Relaxed structures: PtO2 on InSe

In the stack, the two sheets are strained by up to about 3% to share a cell.

The stack (In8O14Pt7Se8), relaxed in r2SCAN+rVV10:
37
Lattice="8.1359 0 0 -4.068 7.0459 0 0 0 24.252" pbc="T T F"
Se -0.001 2.348 7.024
Se 4.067 2.349 7.025
Se -2.035 5.872 7.024
Se 2.034 5.872 7.023
In 0 0 8.272
In -2.034 3.523 8.272
In 2.032 3.524 8.272
In 0 7.045 8.271
In 0 0 11.069
In -2.031 3.524 11.068
In 2.029 3.525 11.067
In 0 7.043 11.064
Se -0.002 2.345 12.322
Se 4.061 2.346 12.296
Se -2.028 5.874 12.317
Se 2.034 5.874 12.318
O 6.702 0.511 15.322
O 1.478 1.51 15.322
O 4.382 2.522 15.343
O -0.855 3.529 15.325
O 2.057 4.525 15.326
O -3.184 5.533 15.329
O -0.27 6.547 15.319
Pt 0.31 0.17 16.299
Pt 3.216 1.175 16.305
Pt 6.124 2.184 16.309
Pt 0.892 3.188 16.3
Pt 3.796 4.196 16.314
Pt -1.434 5.204 16.3
Pt 1.473 6.21 16.296
O 4.963 0.837 17.282
O -0.266 1.846 17.281
O 2.629 2.849 17.286
O 5.545 3.864 17.287
O 0.311 4.868 17.276
O 3.213 5.88 17.282
O -2.017 6.88 17.279
